Relaxed surfaces of Sr2CoSi2O7 (P-421m)

Miller indices refer to the conventional cell with roughly a = 8.1 Å, c = 5.2 Å. A slab's termination, or an adsorbate's site, needn't be the most stable one. Unless it was free, the lattice is the bulk crystal's, which may come from another functional.

A (101) slab (4 Co, 28 O, 8 Si and 8 Sr atoms), relaxed in r2SCAN+U:
48
Lattice="8.0359 0 0 0 9.5529 0 0 0 25.349" pbc="T T F"
O 6.716 9.226 7.765
Sr 6.998 6.955 8.105
O 1.046 7.226 9.037
Si 6.836 0.562 9.063
O 7.359 2.079 9.112
O 4.982 7.361 9.46
Co 4.038 8.928 9.618
O 5.419 0.575 9.97
O 7.879 9.348 10.174
Si 1.034 8.182 10.285
Sr 5.563 3.088 10.397
O 6.505 5.508 10.357
O 2.382 9.086 10.581
O 3.976 5.188 10.697
Si 5.152 6.355 10.733
Sr 1.141 1.935 10.99
O 1.449 4.362 11.167
Co 0.01 5.587 11.638
O 0.645 7.471 11.717
Si 2.928 4.499 11.788
O 3.465 2.946 11.919
O 5.159 7.141 12.137
O 6.993 2.432 12.216
Sr 6.687 9.201 12.379
Sr 2.661 8.148 12.995
O 2.979 5.371 13.149
O 1.129 0.647 13.235
O 7.476 4.855 13.45
O 4.658 0.324 13.647
Si 6.94 3.299 13.578
Co 4.027 2.21 13.731
O 5.465 3.437 14.208
Sr 5.162 5.861 14.382
Si 1.127 1.44 14.635
O 7.99 2.61 14.667
O 6.403 8.28 14.795
O 2.48 2.288 15.004
Sr 1.546 4.702 14.966
Si 5.047 9.175 15.082
O 3.866 8.001 15.199
O 1.407 7.222 15.384
Co 0.025 8.418 15.754
O 0.954 0.441 15.914
O 5.045 0.584 16.326
O 3.339 5.714 16.257
Si 2.817 7.23 16.299
Sr 2.97 0.838 17.268
O 2.683 8.116 17.599

A (101) slab with OH added as an adsorbate (4 Co, 1 H, 29 O, 8 Si and 8 Sr atoms, net moment 1 μB), relaxed in r2SCAN+U with the first 13 atoms held:
50
Lattice="8.0359 0 0 0 9.5529 0 0 0 25.349" pbc="T T F"
O 6.63 9.242 6.573
Sr 6.969 6.96 6.815
O 1.018 7.263 7.74
Si 6.836 0.603 7.846
O 7.399 2.105 7.855
O 4.846 7.169 8.026
Co 4.116 8.879 8.413
O 5.449 0.648 8.792
O 7.895 9.376 8.929
Si 1.043 8.197 9.003
O 6.518 5.523 9.089
Sr 5.59 3.097 9.157
O 2.405 9.085 9.293
Si 5.127 6.33 9.396
O 4.007 5.121 9.502
Sr 1.181 1.934 9.722
O 1.468 4.364 9.921
Co 0.031 5.601 10.354
O 0.672 7.48 10.44
Si 2.931 4.476 10.587
O 3.437 2.914 10.717
O 5.108 7.258 10.721
O 6.998 2.379 10.949
Sr 6.664 9.296 11.081
Sr 2.758 8.139 11.703
O 2.978 5.344 11.949
O 1.144 0.644 11.956
O 7.466 4.805 12.13
Si 6.923 3.261 12.297
O 4.574 0.344 12.424
Co 3.938 2.226 12.538
O 5.444 3.403 12.918
Sr 5.273 5.811 13.185
Si 1.049 1.388 13.371
O 7.935 2.573 13.416
O 6.584 8.723 13.506
O 2.382 2.229 13.839
Sr 1.434 4.769 13.769
Si 5.093 9.304 13.864
O 1.675 7.331 13.958
O 4.151 7.928 14.006
Co 0.092 8.145 14.349
O 0.813 0.301 14.591
O 7.344 6.451 14.795
O 3.366 5.685 15.018
Si 2.991 7.238 15.023
O 4.923 0.695 15.107
H 7.204 6.426 15.748
Sr 2.837 0.87 16.002
O 2.722 8.126 16.298

A (101) slab with OH added as an adsorbate (4 Co, 1 H, 29 O, 8 Si and 8 Sr atoms, net moment 3 μB), relaxed in r2SCAN+U with the first 13 atoms held:
50
Lattice="8.0359 0 0 0 9.5529 0 0 0 25.349" pbc="T T F"
O 6.63 9.242 6.573
Sr 6.969 6.96 6.815
O 1.018 7.263 7.74
Si 6.836 0.603 7.846
O 7.399 2.105 7.855
O 4.846 7.169 8.026
Co 4.116 8.879 8.413
O 5.449 0.648 8.792
O 7.895 9.376 8.929
Si 1.043 8.197 9.003
O 6.518 5.523 9.089
Sr 5.59 3.097 9.157
O 2.405 9.085 9.293
Si 5.125 6.329 9.396
O 4.002 5.123 9.499
Sr 1.179 1.936 9.725
O 1.462 4.363 9.924
Co 0.029 5.603 10.359
O 0.673 7.481 10.44
Si 2.928 4.472 10.584
O 3.438 2.91 10.706
O 5.109 7.253 10.724
O 6.999 2.384 10.954
Sr 6.672 9.295 11.085
Sr 2.753 8.149 11.697
O 2.979 5.332 11.949
O 1.139 0.641 11.966
O 7.459 4.814 12.139
Si 6.925 3.266 12.303
O 4.602 0.355 12.418
Co 3.941 2.231 12.532
O 5.447 3.406 12.926
Sr 5.241 5.81 13.14
Si 1.053 1.388 13.382
O 7.947 2.583 13.418
O 6.586 8.687 13.521
O 2.393 2.22 13.843
Sr 1.433 4.775 13.787
O 1.651 7.347 13.92
Si 5.096 9.305 13.859
O 4.143 7.936 13.982
Co 0.082 8.17 14.377
O 0.805 0.311 14.606
O 7.446 6.514 14.922
O 3.363 5.704 14.996
Si 2.966 7.251 14.99
O 4.938 0.682 15.113
H 6.796 6.644 15.621
Sr 2.843 0.88 16.007
O 2.711 8.139 16.266

A (101) slab with OH added as an adsorbate (4 Co, 1 H, 29 O, 8 Si and 8 Sr atoms, net moment 1 μB), relaxed in r2SCAN+U with the first 13 atoms held:
50
Lattice="8.0359 0 0 0 9.5529 0 0 0 25.349" pbc="T T F"
O 6.63 9.242 6.573
Sr 6.969 6.96 6.815
O 1.018 7.263 7.74
Si 6.836 0.603 7.846
O 7.399 2.105 7.855
O 4.846 7.169 8.026
Co 4.116 8.879 8.413
O 5.449 0.648 8.792
O 7.895 9.376 8.929
Si 1.043 8.197 9.003
O 6.518 5.523 9.089
Sr 5.59 3.097 9.157
O 2.405 9.085 9.293
Si 5.126 6.329 9.396
O 4.006 5.121 9.505
Sr 1.18 1.934 9.723
O 1.464 4.363 9.915
Co 0.033 5.601 10.354
O 0.672 7.48 10.439
Si 2.925 4.472 10.584
O 3.434 2.911 10.709
O 5.108 7.254 10.724
O 6.998 2.372 10.951
Sr 6.665 9.299 11.081
Sr 2.752 8.145 11.701
O 1.148 0.642 11.965
O 2.971 5.333 11.95
O 7.465 4.803 12.126
Si 6.926 3.258 12.297
O 4.577 0.348 12.421
Co 3.935 2.232 12.534
O 5.445 3.403 12.914
Sr 5.253 5.806 13.145
Si 1.058 1.392 13.378
O 7.938 2.573 13.418
O 6.583 8.73 13.514
O 2.387 2.238 13.843
Sr 1.424 4.778 13.791
O 1.675 7.338 13.95
Si 5.087 9.313 13.864
O 4.163 7.928 14.002
Co 0.077 8.168 14.361
O 0.827 0.311 14.603
O 7.41 6.464 14.838
O 3.374 5.696 15.006
Si 2.988 7.248 15.012
O 4.925 0.7 15.109
H 6.841 6.575 15.607
Sr 2.84 0.881 16.015
O 2.742 8.136 16.29

A (101) slab with OH added as an adsorbate (4 Co, 1 H, 29 O, 8 Si and 8 Sr atoms, net moment 1 μB), relaxed in r2SCAN+U with the first 13 atoms held:
50
Lattice="8.0359 0 0 0 9.5529 0 0 0 25.349" pbc="T T F"
O 6.63 9.242 6.573
Sr 6.969 6.96 6.815
O 1.018 7.263 7.74
Si 6.836 0.603 7.846
O 7.399 2.105 7.855
O 4.846 7.169 8.026
Co 4.116 8.879 8.413
O 5.449 0.648 8.792
O 7.895 9.376 8.929
Si 1.043 8.197 9.003
O 6.518 5.523 9.089
Sr 5.59 3.097 9.157
O 2.405 9.085 9.293
Si 5.122 6.328 9.396
O 4 5.118 9.501
Sr 1.169 1.935 9.752
O 1.46 4.364 9.973
Co 0.016 5.605 10.378
O 0.671 7.478 10.436
Si 2.942 4.467 10.603
O 3.443 2.901 10.711
O 5.1 7.262 10.714
O 6.994 2.408 10.97
Sr 6.678 9.268 11.087
Sr 2.752 8.132 11.681
O 1.11 0.623 12.019
O 3.021 5.318 11.972
O 7.434 4.841 12.171
Si 6.913 3.284 12.32
O 4.615 0.347 12.422
Co 3.948 2.216 12.535
O 5.439 3.402 12.959
Sr 5.256 5.812 13.258
Si 1.035 1.398 13.42
O 7.954 2.616 13.427
O 6.555 8.545 13.473
Sr 1.437 4.759 13.761
O 1.599 7.334 13.835
Si 5.102 9.245 13.843
O 2.403 2.2 13.854
O 4.081 7.925 13.967
Co 0.066 8.199 14.488
O 0.726 0.391 14.694
Si 2.882 7.247 14.946
O 3.295 5.707 15.02
O 4.989 0.603 15.118
O 7.406 6.573 15.2
Sr 2.881 0.883 15.989
H 7.138 6.583 16.122
O 2.557 8.155 16.197

A (101) slab with OH added as an adsorbate (4 Co, 1 H, 29 O, 8 Si and 8 Sr atoms, net moment 1 μB), relaxed in r2SCAN+U with the first 13 atoms held:
50
Lattice="8.0359 0 0 0 9.5529 0 0 0 25.349" pbc="T T F"
O 6.63 9.242 6.573
Sr 6.969 6.96 6.815
O 1.018 7.263 7.74
Si 6.836 0.603 7.846
O 7.399 2.105 7.855
O 4.846 7.169 8.026
Co 4.116 8.879 8.413
O 5.449 0.648 8.792
O 7.895 9.376 8.929
Si 1.043 8.197 9.003
O 6.518 5.523 9.089
Sr 5.59 3.097 9.157
O 2.405 9.085 9.293
Si 5.128 6.34 9.406
O 4.016 5.112 9.541
Sr 1.171 1.916 9.755
O 1.495 4.331 10.004
Co 0.037 5.6 10.344
O 0.67 7.473 10.431
Si 2.954 4.512 10.666
O 5.102 7.297 10.704
O 3.496 2.941 10.858
O 6.989 2.401 10.952
Sr 6.688 9.263 11.111
Sr 2.717 8.134 11.737
O 1.11 0.666 11.989
O 3.005 5.387 12.003
O 7.382 4.862 12.105
Si 6.952 3.3 12.282
O 4.548 0.5 12.421
Co 3.989 2.299 12.605
O 5.449 3.368 12.94
Si 1.063 1.439 13.396
O 7.999 2.684 13.392
Sr 5.327 5.909 13.365
O 6.52 8.718 13.473
O 2.472 2.301 13.69
Sr 1.36 4.927 13.834
O 1.662 7.363 13.864
Si 5.089 9.365 13.856
O 4.103 8.031 13.972
Co 0.052 8.226 14.559
O 0.852 0.532 14.709
O 3.38 5.765 15.014
O 7.34 6.333 14.984
Si 2.918 7.301 14.95
O 4.896 0.804 15.061
H 7.068 6.209 15.897
Sr 2.825 0.887 16.067
O 2.645 8.171 16.246

A (101) slab with O added as an adsorbate (4 Co, 29 O, 8 Si and 8 Sr atoms), relaxed in r2SCAN+U with the first 13 atoms held:
49
Lattice="8.0359 0 0 0 9.5529 0 0 0 25.349" pbc="T T F"
O 6.63 9.242 6.573
Sr 6.969 6.96 6.815
O 1.018 7.263 7.74
Si 6.836 0.603 7.846
O 7.399 2.105 7.855
O 4.846 7.169 8.026
Co 4.116 8.879 8.413
O 5.449 0.648 8.792
O 7.895 9.376 8.929
Si 1.043 8.197 9.003
O 6.518 5.523 9.089
Sr 5.59 3.097 9.157
O 2.405 9.085 9.293
O 4.002 5.111 9.445
Si 5.124 6.326 9.388
Sr 1.163 1.928 9.724
O 1.465 4.35 9.958
Co 0.029 5.609 10.343
O 0.668 7.483 10.438
Si 2.958 4.463 10.551
O 3.468 2.903 10.687
O 5.106 7.234 10.728
O 6.992 2.409 10.957
Sr 6.747 9.207 11.207
Sr 2.682 8.165 11.721
O 3.049 5.359 11.891
O 1.129 0.645 11.997
O 7.426 4.878 12.125
Si 6.929 3.315 12.288
O 4.72 0.297 12.517
Co 4.05 2.174 12.484
O 5.465 3.434 12.946
Sr 5.213 5.867 13.084
Si 1.109 1.473 13.377
O 8.01 2.68 13.362
Sr 1.52 4.676 13.612
O 2.492 2.293 13.73
O 6.45 8.272 13.74
O 1.427 7.156 13.904
O 3.898 7.928 13.979
Si 5.075 9.14 13.959
O 0.842 0.598 14.697
Co 0.094 8.372 14.82
Si 2.751 7.111 14.854
O 3.295 5.632 15.011
O 4.894 0.49 15.237
Sr 2.796 0.97 16.012
O 2.466 8.081 16.184
O 1.013 7.994 16.562

A (101) slab with O added as an adsorbate (4 Co, 29 O, 8 Si and 8 Sr atoms, net moment 2 μB), relaxed in r2SCAN+U with the first 13 atoms held:
49
Lattice="8.0359 0 0 0 9.5529 0 0 0 25.349" pbc="T T F"
O 6.63 9.242 6.573
Sr 6.969 6.96 6.815
O 1.018 7.263 7.74
Si 6.836 0.603 7.846
O 7.399 2.105 7.855
O 4.846 7.169 8.026
Co 4.116 8.879 8.413
O 5.449 0.648 8.792
O 7.895 9.376 8.929
Si 1.043 8.197 9.003
O 6.518 5.523 9.089
Sr 5.59 3.097 9.157
O 2.405 9.085 9.293
Si 5.124 6.328 9.394
O 4.002 5.118 9.481
Sr 1.176 1.931 9.732
O 1.463 4.365 9.934
Co 0.023 5.602 10.367
O 0.668 7.479 10.438
Si 2.938 4.472 10.572
O 3.441 2.911 10.699
O 5.101 7.251 10.722
O 7.001 2.393 10.957
Sr 6.663 9.285 11.087
Sr 2.727 8.133 11.71
O 3.007 5.339 11.935
O 1.128 0.635 11.968
O 7.477 4.819 12.159
Si 6.927 3.274 12.307
O 4.568 0.335 12.398
Co 3.957 2.224 12.522
O 5.446 3.417 12.922
Sr 5.25 5.822 13.189
Si 1.058 1.395 13.378
O 7.943 2.581 13.421
O 6.534 8.68 13.507
Sr 1.511 4.708 13.731
O 2.398 2.236 13.818
Si 5.044 9.29 13.85
O 1.58 7.254 14.009
O 4.063 7.939 13.974
Co 0.049 8.209 14.434
O 0.824 0.337 14.613
O 7.229 6.717 14.913
O 3.37 5.682 15
Si 2.938 7.223 15.027
O 4.898 0.69 15.087
Sr 2.831 0.859 16.032
O 2.704 8.121 16.298

A (101) slab with O added as an adsorbate (4 Co, 29 O, 8 Si and 8 Sr atoms, net moment 2 μB), relaxed in r2SCAN+U with the first 13 atoms held:
49
Lattice="8.0359 0 0 0 9.5529 0 0 0 25.349" pbc="T T F"
O 6.63 9.242 6.573
Sr 6.969 6.96 6.815
O 1.018 7.263 7.74
Si 6.836 0.603 7.846
O 7.399 2.105 7.855
O 4.846 7.169 8.026
Co 4.116 8.879 8.413
O 5.449 0.648 8.792
O 7.895 9.376 8.929
Si 1.043 8.197 9.003
O 6.518 5.523 9.089
Sr 5.59 3.097 9.157
O 2.405 9.085 9.293
Si 5.123 6.327 9.395
O 4.002 5.117 9.496
Sr 1.169 1.933 9.753
O 1.464 4.361 9.953
Co 0.024 5.604 10.363
O 0.668 7.481 10.437
Si 2.94 4.469 10.593
O 3.443 2.904 10.709
O 5.102 7.255 10.719
O 6.997 2.393 10.966
Sr 6.678 9.267 11.094
Sr 2.741 8.13 11.682
O 1.112 0.611 12.042
O 3.011 5.33 11.957
O 7.446 4.837 12.142
Si 6.921 3.286 12.307
O 4.61 0.351 12.4
Co 3.96 2.228 12.532
O 5.448 3.42 12.943
Sr 5.264 5.831 13.213
Si 1.052 1.419 13.428
O 7.96 2.624 13.418
O 6.507 8.524 13.504
O 2.418 2.228 13.844
Sr 1.449 4.746 13.764
Si 5.063 9.258 13.834
O 1.578 7.321 13.885
O 4.038 7.941 13.943
Co 0.051 8.271 14.491
O 0.75 0.439 14.717
O 3.319 5.712 15.012
Si 2.89 7.248 14.976
O 4.953 0.634 15.094
O 7.705 6.528 15.075
Sr 2.878 0.91 16.028
O 2.614 8.177 16.219

A (101) slab with O added as an adsorbate (4 Co, 29 O, 8 Si and 8 Sr atoms), relaxed in r2SCAN+U with the first 13 atoms held:
49
Lattice="8.0359 0 0 0 9.5529 0 0 0 25.349" pbc="T T F"
O 6.63 9.242 6.573
Sr 6.969 6.96 6.815
O 1.018 7.263 7.74
Si 6.836 0.603 7.846
O 7.399 2.105 7.855
O 4.846 7.169 8.026
Co 4.116 8.879 8.413
O 5.449 0.648 8.792
O 7.895 9.376 8.929
Si 1.043 8.197 9.003
O 6.518 5.523 9.089
Sr 5.59 3.097 9.157
O 2.405 9.085 9.293
Si 5.125 6.329 9.397
O 4.003 5.122 9.506
Sr 1.176 1.937 9.736
O 1.463 4.367 9.947
Co 0.022 5.603 10.368
O 0.673 7.478 10.438
Si 2.934 4.474 10.597
O 3.438 2.91 10.718
O 5.107 7.26 10.72
O 6.992 2.384 10.957
Sr 6.665 9.29 11.074
Sr 2.758 8.144 11.69
O 1.136 0.637 11.973
O 2.995 5.334 11.963
O 7.453 4.809 12.15
Si 6.914 3.261 12.308
O 4.581 0.348 12.413
Co 3.93 2.226 12.546
O 5.436 3.404 12.932
Sr 5.263 5.804 13.226
Si 1.037 1.379 13.389
O 7.93 2.573 13.426
O 6.591 8.745 13.489
Sr 1.431 4.784 13.766
O 2.375 2.212 13.854
O 1.658 7.376 13.908
Si 5.086 9.315 13.859
O 4.155 7.933 13.997
Co 0.045 8.143 14.423
O 0.771 0.3 14.617
O 7.406 6.685 14.858
O 3.324 5.714 15.004
Si 2.962 7.27 15.001
O 4.911 0.71 15.095
Sr 2.835 0.9 16.029
O 2.696 8.165 16.266

A (101) slab with O added as an adsorbate (4 Co, 29 O, 8 Si and 8 Sr atoms), relaxed in r2SCAN+U with the first 13 atoms held:
49
Lattice="8.0359 0 0 0 9.5529 0 0 0 25.349" pbc="T T F"
O 6.63 9.242 6.573
Sr 6.969 6.96 6.815
O 1.018 7.263 7.74
Si 6.836 0.603 7.846
O 7.399 2.105 7.855
O 4.846 7.169 8.026
Co 4.116 8.879 8.413
O 5.449 0.648 8.792
O 7.895 9.376 8.929
Si 1.043 8.197 9.003
O 6.518 5.523 9.089
Sr 5.59 3.097 9.157
O 2.405 9.085 9.293
Si 5.13 6.342 9.408
O 4.019 5.115 9.567
Sr 1.174 1.921 9.766
O 1.496 4.338 10.017
Co 0.032 5.6 10.353
O 0.676 7.471 10.433
Si 2.951 4.52 10.692
O 5.106 7.318 10.691
O 3.486 2.95 10.895
O 6.979 2.387 10.955
Sr 6.679 9.273 11.087
Sr 2.764 8.14 11.708
O 1.108 0.663 11.978
O 2.987 5.409 12.022
O 7.369 4.841 12.107
Si 6.94 3.279 12.289
O 4.523 0.498 12.401
Co 3.963 2.296 12.649
O 5.44 3.352 12.955
Si 1.036 1.411 13.396
O 7.979 2.663 13.407
Sr 5.354 5.857 13.476
O 6.588 8.92 13.478
O 2.438 2.272 13.722
Sr 1.305 5.029 13.842
O 1.73 7.496 13.862
Si 5.096 9.429 13.851
O 4.216 8.026 13.995
Co 0.024 8.165 14.486
O 0.818 0.458 14.689
O 7.417 6.57 14.797
O 4.829 0.902 15.013
O 3.346 5.805 15.019
Si 2.98 7.365 14.969
Sr 2.787 0.952 16.079
O 2.738 8.241 16.258

A (101) slab with O2H added as an adsorbate (4 Co, 1 H, 30 O, 8 Si and 8 Sr atoms, net moment 1 μB), relaxed in r2SCAN+U with the first 13 atoms held:
51
Lattice="8.0359 0 0 0 9.5529 0 0 0 25.349" pbc="T T F"
O 6.63 9.242 6.573
Sr 6.969 6.96 6.815
O 1.018 7.263 7.74
Si 6.836 0.603 7.846
O 7.399 2.105 7.855
O 4.846 7.169 8.026
Co 4.116 8.879 8.413
O 5.449 0.648 8.792
O 7.895 9.376 8.929
Si 1.043 8.197 9.003
O 6.518 5.523 9.089
Sr 5.59 3.097 9.157
O 2.405 9.085 9.293
O 3.998 5.11 9.448
Si 5.12 6.323 9.386
Sr 1.16 1.931 9.743
O 1.455 4.359 9.934
Co 0.021 5.604 10.361
O 0.661 7.481 10.435
Si 2.939 4.473 10.548
O 3.447 2.912 10.684
O 5.092 7.23 10.724
O 7.009 2.42 10.968
Sr 6.717 9.219 11.147
Sr 2.667 8.161 11.717
O 3.018 5.36 11.895
O 1.115 0.626 12.04
O 7.464 4.866 12.162
Si 6.944 3.307 12.313
O 4.662 0.323 12.413
Co 4.03 2.205 12.477
O 5.465 3.444 12.936
Sr 5.213 5.88 13.083
Si 1.102 1.442 13.428
O 7.998 2.647 13.409
O 6.427 8.299 13.546
Sr 1.532 4.686 13.672
O 2.486 2.279 13.763
Si 5.085 9.183 13.84
O 1.436 7.16 14.023
O 3.882 8.011 13.967
Co 8.035 8.359 14.718
O 0.896 0.535 14.751
Si 2.818 7.153 14.902
O 3.383 5.673 14.978
O 5.026 0.572 15.1
Sr 2.959 0.985 15.936
O 2.592 8.054 16.27
O 7.497 7.491 16.412
H 1.752 7.703 16.764
O 0.429 7.139 17.245

A (101) slab with O2H added as an adsorbate (4 Co, 1 H, 30 O, 8 Si and 8 Sr atoms, net moment 1 μB), relaxed in r2SCAN+U with the first 13 atoms held:
51
Lattice="8.0359 0 0 0 9.5529 0 0 0 25.349" pbc="T T F"
O 6.63 9.242 6.573
Sr 6.969 6.96 6.815
O 1.018 7.263 7.74
Si 6.836 0.603 7.846
O 7.399 2.105 7.855
O 4.846 7.169 8.026
Co 4.116 8.879 8.413
O 5.449 0.648 8.792
O 7.895 9.376 8.929
Si 1.043 8.197 9.003
O 6.518 5.523 9.089
Sr 5.59 3.097 9.157
O 2.405 9.085 9.293
Si 5.121 6.327 9.389
O 4.001 5.112 9.454
Sr 1.164 1.928 9.739
O 1.456 4.357 9.912
Co 0.021 5.595 10.363
O 0.653 7.479 10.432
Si 2.932 4.472 10.541
O 3.446 2.913 10.685
O 5.086 7.243 10.721
O 7.018 2.418 10.965
Sr 6.738 9.217 11.148
Sr 2.64 8.124 11.728
O 3.001 5.353 11.892
O 1.13 0.616 12.038
O 7.47 4.866 12.16
Si 6.967 3.307 12.312
O 4.715 0.363 12.474
Co 4.027 2.228 12.478
O 5.492 3.419 12.956
Sr 5.189 5.845 13.103
Si 1.122 1.432 13.429
O 0.004 2.658 13.394
O 6.448 8.229 13.543
Sr 1.573 4.686 13.721
O 2.52 2.226 13.79
Si 5.094 9.078 13.804
O 3.868 7.985 13.908
O 1.423 7.118 14.127
O 0.839 0.538 14.743
Co 0.013 8.331 14.769
O 3.432 5.677 14.964
Si 2.833 7.164 15.011
O 5.128 0.431 15.158
H 5.789 0.075 15.92
Sr 2.823 0.787 16.058
O 2.711 8.087 16.288
O 7.369 8.141 16.623
O 6.539 9.103 16.997

A (101) slab with O2H added as an adsorbate (4 Co, 1 H, 30 O, 8 Si and 8 Sr atoms, net moment 1 μB), relaxed in r2SCAN+U with the first 13 atoms held:
51
Lattice="8.0359 0 0 0 9.5529 0 0 0 25.349" pbc="T T F"
O 6.63 9.242 6.573
Sr 6.969 6.96 6.815
O 1.018 7.263 7.74
Si 6.836 0.603 7.846
O 7.399 2.105 7.855
O 4.846 7.169 8.026
Co 4.116 8.879 8.413
O 5.449 0.648 8.792
O 7.895 9.376 8.929
Si 1.043 8.197 9.003
O 6.518 5.523 9.089
Sr 5.59 3.097 9.157
O 2.405 9.085 9.293
Si 5.123 6.328 9.392
O 4.004 5.117 9.496
Sr 1.174 1.934 9.721
O 1.453 4.365 9.896
Co 0.03 5.605 10.358
O 0.67 7.482 10.439
Si 2.914 4.469 10.566
O 3.424 2.909 10.695
O 5.099 7.25 10.721
O 7.023 2.405 10.947
Sr 6.704 9.269 11.109
Sr 2.736 8.167 11.71
O 2.949 5.332 11.931
O 1.143 0.646 11.989
O 7.46 4.843 12.15
Si 6.937 3.286 12.296
O 4.644 0.345 12.422
Co 3.962 2.212 12.506
O 5.449 3.404 12.895
Sr 5.178 5.806 13.072
Si 1.072 1.422 13.392
O 7.965 2.615 13.412
O 6.577 8.554 13.526
O 2.425 2.25 13.822
Sr 1.447 4.774 13.791
O 1.664 7.341 13.945
Si 5.127 9.255 13.854
O 4.117 7.932 13.96
Co 0.115 8.221 14.489
O 0.815 0.396 14.648
O 3.36 5.698 15.012
Si 2.975 7.25 14.998
O 5 0.63 15.115
O 7.711 6.556 15.247
O 6.351 6.17 15.379
Sr 2.902 0.899 15.989
H 5.997 6.699 16.111
O 2.761 8.151 16.275

A (101) slab with O2H added as an adsorbate (4 Co, 1 H, 30 O, 8 Si and 8 Sr atoms, net moment 3 μB), relaxed in r2SCAN+U with the first 13 atoms held:
51
Lattice="8.0359 0 0 0 9.5529 0 0 0 25.349" pbc="T T F"
O 6.63 9.242 6.573
Sr 6.969 6.96 6.815
O 1.018 7.263 7.74
Si 6.836 0.603 7.846
O 7.399 2.105 7.855
O 4.846 7.169 8.026
Co 4.116 8.879 8.413
O 5.449 0.648 8.792
O 7.895 9.376 8.929
Si 1.043 8.197 9.003
O 6.518 5.523 9.089
Sr 5.59 3.097 9.157
O 2.405 9.085 9.293
Si 5.129 6.333 9.398
O 4.008 5.124 9.517
Sr 1.165 1.945 9.698
O 1.469 4.359 9.957
Co 0.034 5.613 10.35
O 0.69 7.482 10.439
Si 2.942 4.463 10.604
O 3.454 2.898 10.714
O 5.119 7.265 10.725
O 6.987 2.383 10.951
Sr 6.803 9.205 11.224
Sr 2.786 8.21 11.655
O 1.172 0.675 11.934
O 2.996 5.326 11.966
O 7.395 4.849 12.109
Si 6.91 3.285 12.282
Co 4.012 2.166 12.504
O 4.808 0.325 12.598
O 5.451 3.394 12.952
Sr 5.202 5.815 13.137
Si 1.075 1.432 13.343
O 7.992 2.647 13.363
Sr 1.348 4.775 13.73
O 1.509 7.373 13.651
O 2.449 2.231 13.789
O 6.666 8.405 13.768
Si 5.231 9.172 14.025
O 4.038 7.952 14.056
O 0.765 0.453 14.6
Si 2.733 7.242 14.802
Co 0.3 8.201 14.798
O 3.171 5.741 15.034
O 5 0.465 15.342
O 6.565 6.006 15.329
O 7.935 6.465 15.437
Sr 2.819 0.916 15.879
O 1.956 8.141 15.916
H 6.168 6.313 16.154

A (101) slab with O2H added as an adsorbate (4 Co, 1 H, 30 O, 8 Si and 8 Sr atoms, net moment 1 μB), relaxed in r2SCAN+U with the first 13 atoms held:
51
Lattice="8.0359 0 0 0 9.5529 0 0 0 25.349" pbc="T T F"
O 6.63 9.242 6.573
Sr 6.969 6.96 6.815
O 1.018 7.263 7.74
Si 6.836 0.603 7.846
O 7.399 2.105 7.855
O 4.846 7.169 8.026
Co 4.116 8.879 8.413
O 5.449 0.648 8.792
O 7.895 9.376 8.929
Si 1.043 8.197 9.003
O 6.518 5.523 9.089
Sr 5.59 3.097 9.157
O 2.405 9.085 9.293
Si 5.121 6.326 9.389
O 3.999 5.112 9.452
Sr 1.163 1.932 9.726
O 1.457 4.357 9.942
Co 0.019 5.603 10.366
O 0.662 7.48 10.435
Si 2.943 4.469 10.55
O 3.457 2.91 10.687
O 5.092 7.24 10.723
O 7.001 2.423 10.967
Sr 6.733 9.218 11.162
Sr 2.67 8.145 11.719
O 3.025 5.353 11.899
O 1.138 0.642 11.986
O 7.451 4.87 12.164
Si 6.946 3.309 12.313
O 4.711 0.339 12.497
Co 4.035 2.204 12.482
O 5.477 3.424 12.968
Sr 5.186 5.854 13.121
Si 1.116 1.438 13.383
O 8.02 2.65 13.389
O 6.491 8.29 13.579
Sr 1.551 4.684 13.677
O 2.498 2.243 13.768
O 3.9 7.95 13.926
Si 5.102 9.108 13.875
O 1.405 7.173 14.006
O 0.851 0.502 14.673
Co 0.068 8.321 14.81
O 3.333 5.682 14.988
Si 2.786 7.184 14.968
O 5.046 0.417 15.221
Sr 2.84 0.831 16.011
O 2.503 8.114 16.219
H 6.032 9.538 16.191
O 6.983 7.887 16.305
O 6.872 9.198 16.733

A (101) slab with O2H added as an adsorbate (4 Co, 1 H, 30 O, 8 Si and 8 Sr atoms, net moment 3 μB), relaxed in r2SCAN+U with the first 13 atoms held:
51
Lattice="8.0359 0 0 0 9.5529 0 0 0 25.349" pbc="T T F"
O 6.63 9.242 6.573
Sr 6.969 6.96 6.815
O 1.018 7.263 7.74
Si 6.836 0.603 7.846
O 7.399 2.105 7.855
O 4.846 7.169 8.026
Co 4.116 8.879 8.413
O 5.449 0.648 8.792
O 7.895 9.376 8.929
Si 1.043 8.197 9.003
O 6.518 5.523 9.089
Sr 5.59 3.097 9.157
O 2.405 9.085 9.293
Si 5.123 6.327 9.388
O 3.999 5.12 9.468
Sr 1.175 1.936 9.703
O 1.451 4.368 9.904
Co 0.019 5.594 10.387
O 0.662 7.475 10.437
Si 2.922 4.474 10.546
O 3.439 2.917 10.677
O 5.095 7.244 10.721
O 7.027 2.432 10.953
Sr 6.672 9.292 11.105
Sr 2.707 8.141 11.698
O 1.122 0.618 11.915
O 2.981 5.345 11.908
O 7.521 4.829 12.22
Si 6.969 3.276 12.329
O 4.573 0.332 12.403
Co 3.997 2.224 12.487
O 5.477 3.417 12.919
Sr 5.188 5.825 13.079
Si 1.119 1.365 13.338
O 7.976 2.533 13.42
O 6.466 8.517 13.514
O 2.45 2.222 13.756
Sr 1.603 4.63 13.78
Si 5.007 9.202 13.827
O 3.944 7.918 13.908
O 1.505 7.093 14.326
Co 0.058 8.238 14.395
O 0.982 0.269 14.537
O 3.519 5.601 14.942
O 4.937 0.545 15.127
Si 2.991 7.109 15.095
Sr 2.804 0.665 16.119
O 7.502 8.087 16.069
H 6.204 9.513 16.071
O 2.985 7.969 16.406
O 7.034 9.292 16.591
